Relaxed structures: Pnma NiSi(001) on C2/m NbSb2(10-1)

6 cells of NiSi(001) on 3 of NbSb2(10-1), with [010] along [111]; the film is strained by +3.8% and −2.1% in the plane and −1.0% along its normal. The learned potential PET-MAD placed the film on the substrate, for up to three pairs of terminations. DFT then relaxed up to 6 Å on each side of the interface, with the rest of the substrate held and the rest of the film rigid, and the same atoms of each slab alone.

The interface (18 Nb, 60 Ni, 36 Sb and 60 Si atoms), relaxed in r2SCAN+rVV10:
174
Lattice="3.6578 9.4491 0 -10.9735 0 0 0 0 38.4" pbc="T T F"
Sb -9.142 2.594 6.835
Sb -5.484 2.594 6.835
Sb -1.826 2.594 6.835
Sb -5.481 6.398 7.325
Sb -1.823 6.398 7.325
Sb 1.834 6.398 7.325
Nb -7.318 4.447 8.258
Nb -3.66 4.447 8.258
Nb -0.002 4.447 8.258
Nb -7.315 1.426 8.793
Nb -3.657 1.426 8.793
Nb 0.001 1.426 8.793
Sb -5.482 8.643 9.117
Sb -1.824 8.643 9.117
Sb 1.833 8.643 9.117
Sb -9.144 3.189 10.103
Sb -5.486 3.189 10.103
Sb -1.828 3.189 10.103
Sb -7.316 5.905 10.716
Sb -3.658 5.905 10.716
Sb -0.001 5.905 10.716
Sb -7.315 0.344 11.427
Sb -3.657 0.344 11.427
Sb 0.001 0.344 11.427
Nb -5.487 7.701 12.008
Nb -1.829 7.701 12.008
Nb 1.829 7.701 12.008
Nb -9.147 4.632 12.663
Nb -5.485 4.64 12.661
Nb -1.811 4.637 12.681
Sb -7.316 2.531 13.193
Sb -0.014 2.533 13.25
Sb -3.638 2.552 13.209
Sb -7.321 6.468 13.928
Sb -3.643 6.454 13.979
Sb 0.005 6.497 13.955
Sb 1.811 9.188 14.539
Sb -5.431 9.125 14.585
Sb -1.82 9.145 14.566
Sb -9.121 3.655 15.432
Sb -5.508 3.71 15.428
Sb -1.787 3.729 15.539
Nb -7.334 1.498 15.848
Nb -3.665 1.617 15.873
Nb 0.048 1.522 15.958
Nb -7.32 7.969 16.431
Nb -0.021 7.909 16.511
Nb -3.624 7.82 16.576
Sb 1.88 5.984 17.098
Sb -5.637 5.873 17.244
Sb -1.913 0.348 17.585
Sb -5.507 0.396 17.597
Sb -1.415 5.734 17.748
Sb -9.081 0.198 17.767
Si 0.034 1.978 18.869
Si -4.012 3.135 18.994
Si -3.683 6.548 18.973
Si -7.68 8.067 19.177
Si -9.059 4.811 19.38
Ni -0.273 4.068 19.641
Ni -5.3 5.044 19.635
Ni -6.11 2.296 19.678
Ni 0.698 6.744 19.675
Ni -4.022 8.593 19.754
Ni -1.499 0.555 19.943
Si -5.53 0.118 20.125
Ni -9.955 0.234 20.24
Ni -2.742 4.801 20.156
Ni -9.088 2.807 20.273
Ni -1.84 7.384 20.31
Ni -7.661 6.207 20.482
Ni -3.805 1.454 20.623
Si -1.859 2.686 20.74
Si -7.012 4.009 20.753
Si -5.621 7.252 20.771
Si 0.497 8.686 20.797
Si -7.832 1.08 20.938
Si -0.669 5.672 21.089
Si -4.407 5.084 21.74
Si 0.432 3.513 21.849
Si -0.599 0.389 21.934
Si -5.55 2.024 21.929
Si 1.656 6.676 21.87
Si -3.275 8.194 21.908
Ni -1.078 9.314 22.445
Ni -9.544 1.506 22.47
Ni -3.427 3.12 22.457
Ni -8.394 4.591 22.454
Ni -2.338 6.174 22.497
Ni -7.124 7.772 22.472
Ni -7.142 0.686 23.123
Ni -1.056 2.257 23.103
Ni -5.919 3.887 23.103
Ni -4.774 6.902 23.075
Ni 1.387 8.579 23.084
Ni 0.151 5.389 23.171
Si -3.206 1.191 23.652
Si -8.064 2.762 23.713
Si -1.987 4.318 23.729
Si -6.899 5.885 23.697
Si -0.771 7.463 23.697
Si -5.634 9.038 23.68
Si -5.557 0.163 24.639
Si 0.539 1.738 24.639
Si -4.338 3.312 24.639
Si 1.759 4.887 24.639
Si -3.119 6.462 24.639
Si 2.978 8.037 24.639
Ni -1.609 0.648 25.202
Ni -6.487 2.223 25.202
Ni -0.39 3.798 25.202
Ni -5.267 5.372 25.202
Ni 0.829 6.947 25.202
Ni -4.048 8.522 25.202
Ni -4.048 1.434 25.889
Ni -8.925 3.009 25.889
Ni -2.828 4.584 25.889
Ni -7.706 6.159 25.889
Ni -1.609 7.734 25.889
Ni -6.486 9.308 25.889
Si -7.994 0.951 26.452
Si -1.898 2.526 26.452
Si -6.775 4.1 26.452
Si -0.678 5.675 26.452
Si -5.556 7.25 26.452
Si 0.541 8.825 26.452
Si -0.775 0.392 27.383
Si -5.652 1.967 27.383
Si 0.444 3.542 27.383
Si -4.433 5.117 27.383
Si 1.663 6.692 27.383
Si -3.214 8.266 27.383
Ni -9.6 1.488 27.952
Ni -3.504 3.062 27.952
Ni -8.381 4.637 27.952
Ni -2.285 6.212 27.952
Ni -7.162 7.787 27.952
Ni -1.065 9.362 27.952
Ni -7.142 0.688 28.626
Ni -1.046 2.262 28.626
Ni -5.923 3.837 28.626
Ni 0.173 5.412 28.626
Ni -4.704 6.987 28.626
Ni 1.393 8.562 28.626
Si -3.17 1.176 29.137
Si -8.047 2.751 29.137
Si -1.951 4.325 29.137
Si -6.828 5.9 29.137
Si -0.732 7.475 29.137
Si -5.609 9.05 29.137
Si -5.542 0.155 30.183
Si 0.554 1.73 30.183
Si -4.323 3.305 30.183
Si 1.774 4.879 30.183
Si -3.103 6.454 30.183
Si 2.993 8.029 30.183
Ni -1.546 0.627 30.631
Ni -6.423 2.201 30.631
Ni -0.327 3.776 30.631
Ni -5.204 5.351 30.631
Ni 0.893 6.926 30.631
Ni -3.985 8.501 30.631
Ni -3.937 1.408 31.294
Ni -8.814 2.983 31.294
Ni -2.717 4.558 31.294
Ni -7.595 6.133 31.294
Ni -1.498 7.708 31.294
Ni -6.375 9.283 31.294
Si -8.01 0.942 31.655
Si -1.913 2.516 31.655
Si -6.79 4.091 31.655
Si -0.694 5.666 31.655
Si -5.571 7.241 31.655
Si 0.525 8.816 31.655

The strained slab of Pnma NiSi(001) alone (60 Ni and 60 Si atoms), relaxed in r2SCAN+rVV10:
120
Lattice="3.6578 9.4491 0 -10.9735 0 0 0 0 25.6" pbc="T T F"
Si 0.068 1.852 6.524
Si -3.59 6.578 6.525
Si -5.356 0.004 6.926
Si -9.016 4.73 6.93
Ni -0.22 3.959 7.119
Ni -3.877 8.686 7.119
Ni -1.614 0.521 7.223
Ni -6.29 2.036 7.198
Si -4.216 3.321 7.162
Ni -5.271 5.248 7.223
Ni 1.029 6.764 7.198
Si 3.102 8.045 7.159
Ni -9.988 0.148 7.697
Ni -9.062 2.676 7.655
Ni -2.671 4.873 7.696
Ni -1.746 7.402 7.656
Ni -3.907 1.349 7.917
Ni -7.564 6.074 7.917
Si -1.888 2.634 8.113
Si -5.545 7.36 8.113
Si -6.904 3.909 8.212
Si 0.41 8.634 8.213
Si -7.884 0.97 8.419
Si -0.567 5.696 8.418
Si -0.693 0.434 9.278
Si 0.481 3.488 9.259
Si -4.35 5.159 9.278
Si -3.177 8.213 9.259
Si -5.576 1.937 9.381
Si 1.74 6.662 9.381
Ni -3.469 3.087 9.777
Ni -8.372 4.566 9.832
Ni -7.127 7.811 9.777
Ni -1.057 9.291 9.832
Ni -9.583 1.468 9.875
Ni -2.266 6.192 9.875
Ni -1.063 2.272 10.5
Ni -5.911 3.868 10.496
Ni -4.721 6.997 10.5
Ni 1.405 8.592 10.497
Ni -7.16 0.646 10.552
Ni 0.156 5.371 10.551
Si -3.205 1.189 11.053
Si -8.063 2.737 11.095
Si -1.996 4.306 11.095
Si -6.863 5.913 11.053
Si -0.747 7.461 11.095
Si -5.654 9.03 11.095
Si -5.549 0.159 12.025
Si 0.548 1.734 12.025
Si -4.329 3.308 12.025
Si 1.767 4.883 12.025
Si -3.11 6.458 12.025
Si 2.986 8.033 12.025
Ni -1.601 0.644 12.588
Ni -6.478 2.219 12.588
Ni -0.382 3.793 12.588
Ni -5.259 5.368 12.588
Ni 0.838 6.943 12.588
Ni -4.039 8.518 12.588
Ni -4.039 1.43 13.275
Ni -8.916 3.005 13.275
Ni -2.82 4.58 13.275
Ni -7.697 6.155 13.275
Ni -1.601 7.729 13.275
Ni -6.478 9.304 13.275
Si -7.986 0.947 13.838
Si -1.889 2.522 13.838
Si -6.766 4.096 13.838
Si -0.67 5.671 13.838
Si -5.547 7.246 13.838
Si 0.549 8.821 13.838
Si -0.767 0.388 14.769
Si -5.644 1.963 14.769
Si 0.453 3.538 14.769
Si -4.424 5.113 14.769
Si 1.672 6.687 14.769
Si -3.205 8.262 14.769
Ni -9.592 1.484 15.337
Ni -3.495 3.058 15.337
Ni -8.372 4.633 15.337
Ni -2.276 6.208 15.337
Ni -7.153 7.783 15.337
Ni -1.057 9.358 15.337
Ni -7.134 0.683 16.011
Ni -1.037 2.258 16.011
Ni -5.914 3.833 16.011
Ni 0.182 5.408 16.011
Ni -4.695 6.983 16.011
Ni 1.401 8.558 16.011
Si -3.162 1.171 16.523
Si -8.039 2.746 16.523
Si -1.942 4.321 16.523
Si -6.82 5.896 16.523
Si -0.723 7.471 16.523
Si -5.6 9.046 16.523
Si -5.533 0.151 17.569
Si 0.563 1.726 17.569
Si -4.314 3.3 17.569
Si 1.782 4.875 17.569
Si -3.095 6.45 17.569
Si 3.002 8.025 17.569
Ni -1.538 0.623 18.017
Ni -6.415 2.197 18.017
Ni -0.318 3.772 18.017
Ni -5.195 5.347 18.017
Ni 0.901 6.922 18.017
Ni -3.976 8.497 18.017
Ni -3.928 1.404 18.68
Ni -8.805 2.979 18.68
Ni -2.709 4.554 18.68
Ni -7.586 6.129 18.68
Ni -1.49 7.704 18.68
Ni -6.367 9.279 18.68
Si -8.001 0.937 19.041
Si -1.905 2.512 19.041
Si -6.782 4.087 19.041
Si -0.685 5.662 19.041
Si -5.563 7.237 19.041
Si 0.534 8.812 19.041
